Relaxed structures: P-62m Pd2Si(11-21) on I-42d CuInTe2(110)

2 cells of Pd2Si(11-21) on 2 of CuInTe2(110), with [2-1-1-3] along [1-11]; the film is strained by +3.5% and −1.2% in the plane and −1.0% along its normal. The learned potential PET-MAD placed the film on the substrate, for up to three pairs of terminations. DFT then relaxed up to 6 Å on each side of the interface, with the rest of the substrate held and the rest of the film rigid, and the same atoms of each slab alone.

The interface (22 Cu, 22 In, 60 Pd, 30 Si and 44 Te atoms), relaxed in r2SCAN+rVV10:
178
Lattice="7.5997 0 0 2.5454 14.3344 0 0 0 48" pbc="T T F"
Te 2.293 6.181 6.769
Te 7.366 13.348 6.769
Te 7.584 2.795 6.879
Te 5.057 9.963 6.879
In 7.072 0.182 7.702
Cu 2.158 3.858 7.689
In 4.545 7.349 7.702
Cu 7.23 11.025 7.689
Cu 1.48 7.069 9.032
Cu 6.552 14.236 9.032
Te 3.759 2.514 9.097
Te 8.832 9.681 9.097
In 6.33 3.646 9.227
In 3.803 10.814 9.227
Te 6.535 6.421 9.397
Te 4.008 13.589 9.397
Te 2.629 6.36 11.248
Te 7.701 13.527 11.248
In 2.54 3.551 11.402
Cu 5.075 7.165 11.384
In 7.613 10.718 11.402
Cu 2.548 14.332 11.384
Te 7.515 2.565 11.551
Te 4.988 9.732 11.551
Te 6.252 6.149 13.446
Te 3.724 13.316 13.446
In 3.8 0 13.596
Cu 6.336 3.584 13.596
In 1.273 7.167 13.596
Cu 3.809 10.751 13.596
Te 3.889 2.81 13.746
Te 8.961 9.977 13.746
Te 7.689 2.81 15.641
Te 5.162 9.977 15.641
In 0 0 15.791
Cu 2.536 3.584 15.791
In 5.072 7.167 15.791
Cu 7.609 10.751 15.791
Te 2.452 6.149 15.942
Te 7.524 13.316 15.942
Te 3.715 2.565 17.836
Te 8.788 9.732 17.836
Cu 3.8 0 17.986
In 6.336 3.584 17.986
Cu 1.273 7.167 17.986
In 3.809 10.751 17.986
Te 6.425 6.394 18.137
Te 3.898 13.561 18.137
Te 2.625 6.394 20.031
Te 7.698 13.561 20.031
Cu 0 0 20.182
In 2.536 3.584 20.182
Cu 5.072 7.167 20.182
In 7.609 10.751 20.182
Te 7.515 2.565 20.332
Te 4.988 9.732 20.332
Te 6.252 6.149 22.227
Te 3.724 13.316 22.227
In 3.8 0 22.377
Cu 6.336 3.584 22.377
In 1.273 7.167 22.377
Cu 3.809 10.751 22.377
Te 3.889 2.81 22.527
Te 8.961 9.977 22.527
Te 7.734 2.759 24.341
Te 5.151 9.968 24.402
Cu 7.571 10.781 24.52
Cu 2.537 3.613 24.551
In 5.099 7.16 24.607
In 2.579 14.297 24.629
Te 2.466 6.161 24.722
Te 7.512 13.334 24.718
Te 8.765 9.756 26.527
Cu 3.643 0.141 26.579
Te 3.716 2.688 26.626
In 6.384 3.503 26.668
Cu 1.295 7.221 26.736
In 3.769 10.755 26.729
Te 6.51 6.303 26.92
Te 3.859 13.536 27.04
Te 7.65 13.717 28.586
Te 7.831 2.421 28.794
Te 2.709 6.532 28.771
Te 5.089 9.568 28.867
In 7.652 10.826 28.873
Cu 5.254 6.006 29.116
In 2.95 3.578 29.238
Cu 2.552 14.177 29.378
Si 6.844 5.611 30.851
Si 2.405 8.015 30.943
Pd 4.149 0.087 31.024
Si 1.704 0.263 31.131
Si 8.496 12.623 31.079
Pd 7.313 3.284 31.242
Pd 8.652 10.188 31.22
Pd 4.699 4.5 31.257
Pd 1.85 5.306 31.314
Pd 4.946 7.308 31.316
Pd 3.962 9.839 31.328
Pd 6.188 11.706 31.396
Pd 3.261 12.454 31.366
Pd 2.676 2.438 31.569
Pd 6.825 0.406 31.901
Si 5.105 2.229 31.875
Pd 7.84 7.551 31.872
Si 6.307 9.413 32.039
Si 5.399 13.178 33.108
Si 1.25 3.562 33.151
Si 4.182 5.97 33.179
Si 2.588 10.698 33.169
Pd 6.758 5.359 33.341
Pd 2.744 8.14 33.382
Pd 1.421 1.044 33.515
Pd 7.929 12.585 33.478
Pd 4.24 0.785 33.742
Pd 6.621 2.59 33.806
Pd 3.996 3.622 33.841
Pd 5.177 10.7 33.849
Pd 5.581 7.888 33.871
Pd 7.967 9.758 33.866
Pd 1.98 5.579 34.192
Pd 3.233 12.755 34.224
Si 6.648 0.236 34.333
Si 7.956 7.374 34.32
Si 2.897 1.629 35.54
Si 5.856 4.013 35.575
Si 4.176 8.77 35.569
Si 7.122 11.176 35.595
Pd 1.014 3.388 35.655
Pd 4.379 6.162 35.725
Pd 2.332 10.54 35.669
Pd 5.673 13.344 35.685
Pd 0.745 0.623 36.127
Pd 7.259 5.883 36.139
Pd 2.018 7.79 36.127
Pd 8.531 13.05 36.139
Pd 5.572 1.526 36.173
Pd 6.844 8.694 36.173
Pd 3.7 3.586 36.642
Pd 4.973 10.754 36.642
Si 2.058 5.427 36.69
Si 3.331 12.594 36.69
Si 7.484 2.093 37.803
Si 5.802 6.826 37.801
Si 8.757 9.26 37.803
Si 7.075 13.993 37.801
Pd 2.601 1.416 38.05
Pd 3.873 8.583 38.05
Pd 6.074 4.272 38.119
Pd 7.346 11.44 38.119
Pd 1.283 3.933 38.44
Pd 2.556 11.1 38.44
Pd 3.677 5.832 38.458
Pd 8.601 6.803 38.519
Pd 4.95 12.999 38.458
Pd 9.874 13.971 38.519
Pd 5.332 1.628 38.87
Pd 6.605 8.795 38.87
Si 3.703 3.458 39.101
Si 4.976 10.626 39.101
Pd 7.788 2.107 40.277
Si 7.57 4.68 40.342
Pd 5.711 6.47 40.255
Si 2.923 7.153 40.339
Pd 9.061 9.274 40.277
Si 8.842 11.847 40.342
Pd 6.983 13.637 40.255
Si 4.196 14.32 40.339
Pd 3.131 1.808 40.798
Pd 5.407 3.687 40.832
Pd 2.542 4.711 40.767
Pd 4.404 8.975 40.798
Pd 6.679 10.854 40.832
Pd 3.814 11.878 40.767
Si 5.491 1.334 41.25
Pd 8.319 6.749 41.263
Si 6.764 8.501 41.25
Pd 9.591 13.916 41.263

The strained slab of P-62m Pd2Si(11-21) alone (60 Pd and 30 Si atoms), relaxed in r2SCAN+rVV10:
90
Lattice="7.5997 0 0 2.5454 14.3344 0 0 0 24" pbc="T T F"
Si 1.639 0.446 6.926
Si 2.91 7.614 6.926
Pd 7.702 2.805 6.991
Si 7.413 5.171 6.97
Pd 5.335 7.055 6.952
Pd 8.973 9.972 6.991
Si 8.685 12.339 6.969
Pd 6.61 14.222 6.952
Pd 5.197 4.301 7.196
Pd 2.366 5.208 7.217
Pd 6.468 11.469 7.196
Pd 3.638 12.374 7.217
Pd 2.914 2.426 7.343
Pd 4.186 9.594 7.343
Si 5.278 1.987 7.448
Si 6.55 9.154 7.448
Pd 6.88 0.159 7.654
Pd 8.152 7.326 7.653
Si 4.147 6.016 8.806
Si 5.419 13.183 8.805
Si 1.398 3.535 8.897
Si 2.669 10.702 8.897
Pd 1.435 1.085 9.307
Pd 6.626 5.455 9.281
Pd 2.707 8.252 9.307
Pd 7.898 12.622 9.281
Pd 4.266 0.85 9.545
Pd 6.63 2.618 9.52
Pd 5.539 8.017 9.545
Pd 7.903 9.785 9.52
Pd 3.987 3.715 9.65
Pd 5.26 10.882 9.65
Pd 1.917 5.621 9.977
Pd 3.19 12.789 9.977
Si 6.645 0.281 10.11
Si 7.918 7.448 10.11
Si 2.916 1.607 11.345
Si 5.878 3.996 11.339
Si 4.188 8.775 11.344
Si 7.15 11.163 11.339
Pd 1.036 3.377 11.4
Pd 4.408 6.171 11.423
Pd 2.308 10.544 11.4
Pd 5.681 13.338 11.422
Pd 0.755 0.623 11.899
Pd 5.581 1.527 11.945
Pd 7.268 5.884 11.911
Pd 2.027 7.79 11.899
Pd 6.854 8.694 11.945
Pd 8.541 13.051 11.911
Pd 3.71 3.587 12.414
Pd 4.983 10.754 12.414
Si 2.068 5.428 12.462
Si 3.34 12.595 12.462
Si 7.494 2.093 13.575
Si 5.811 6.826 13.573
Si 8.767 9.261 13.575
Si 7.084 13.993 13.573
Pd 2.611 1.416 13.821
Pd 3.883 8.583 13.821
Pd 6.083 4.273 13.891
Pd 7.356 11.44 13.891
Pd 1.293 3.933 14.212
Pd 3.687 5.832 14.23
Pd 2.566 11.1 14.212
Pd 4.96 12.999 14.23
Pd 8.611 6.804 14.29
Pd 9.884 13.971 14.29
Pd 5.342 1.628 14.643
Pd 6.615 8.796 14.643
Si 3.713 3.459 14.873
Si 4.986 10.626 14.873
Pd 7.798 2.107 16.049
Pd 5.72 6.47 16.027
Pd 9.07 9.274 16.049
Pd 6.993 13.638 16.027
Si 7.579 4.68 16.114
Si 2.933 7.153 16.11
Si 8.852 11.848 16.114
Si 4.206 14.32 16.11
Pd 2.551 4.711 16.539
Pd 3.824 11.878 16.539
Pd 3.141 1.808 16.57
Pd 5.416 3.688 16.604
Pd 4.414 8.976 16.57
Pd 6.689 10.855 16.604
Si 5.501 1.334 17.022
Pd 8.328 6.749 17.035
Si 6.774 8.501 17.022
Pd 9.601 13.916 17.035
